Relaxed surfaces of ZrHf3NC3 (Pm-3m)

Miller indices refer to the conventional cell with roughly a = 4.6 Å. A slab's termination, or an adsorbate's site, needn't be the most stable one. Unless it was free, the lattice is the bulk crystal's, which may come from another functional.

A (311) slab (24 C, 24 Hf, 8 N and 8 Zr atoms), relaxed in r2SCAN with the first 28 atoms held:
64
Lattice="6.548 0 0 3.274 10.8587 0 0 0 27.5644" pbc="T T F"
N 3.274 2.961 11.688
C 6.548 2.961 11.688
C 4.911 8.391 11.688
C 8.185 8.391 11.688
Hf 1.637 1.481 12.386
Hf 4.911 1.481 12.386
Zr 3.274 6.91 12.386
Hf 6.548 6.91 12.386
N 0 0 13.084
C 3.274 0 13.084
C 1.637 5.429 13.084
C 4.911 5.429 13.084
Hf 3.274 3.949 13.782
Zr 6.548 3.949 13.782
Hf 4.911 9.378 13.782
Hf 8.185 9.378 13.782
C 1.637 2.468 14.48
C 4.911 2.468 14.48
C 3.274 7.897 14.48
N 6.548 7.897 14.48
Zr 3.274 0.987 15.178
Hf 6.548 0.987 15.178
Hf 4.911 6.416 15.178
Hf 8.185 6.416 15.178
N 3.274 4.936 15.876
C 6.548 4.936 15.876
C 4.911 10.365 15.876
C 8.185 10.365 15.876
C 6.548 0.699 7.71
Hf 4.817 10.259 8.343
Hf 8.279 10.259 8.343
C 6.548 8.799 8.806
N 3.274 8.872 8.993
Zr 6.548 1.891 9.516
Hf 3.274 1.944 9.733
Hf 4.916 7.433 9.705
Hf 8.18 7.433 9.705
C 3.274 5.902 10.212
C 1.65 0.523 10.271
C 4.898 0.523 10.271
N 6.548 5.949 10.353
Hf 1.621 4.525 11.008
Hf 4.927 4.525 11.008
Zr 6.548 9.874 11.035
Hf 3.274 9.869 11.082
Hf 1.631 3.443 16.544
Hf 4.918 3.443 16.544
Zr 3.274 8.806 16.511
Hf 6.548 8.917 16.734
N 6.548 2.055 17.222
C 4.882 7.357 17.233
C 8.214 7.357 17.233
C 3.274 2.008 17.305
Hf 3.274 5.887 17.852
Zr 6.548 5.911 17.927
Hf 1.761 0.564 18.041
Hf 4.787 0.564 18.041
N 6.548 10.114 18.377
C 1.64 4.504 18.61
C 4.908 4.504 18.61
Hf 6.548 2.97 19.25
Zr 3.274 3.04 19.399
C 1.612 1.721 19.851
C 4.936 1.721 19.851
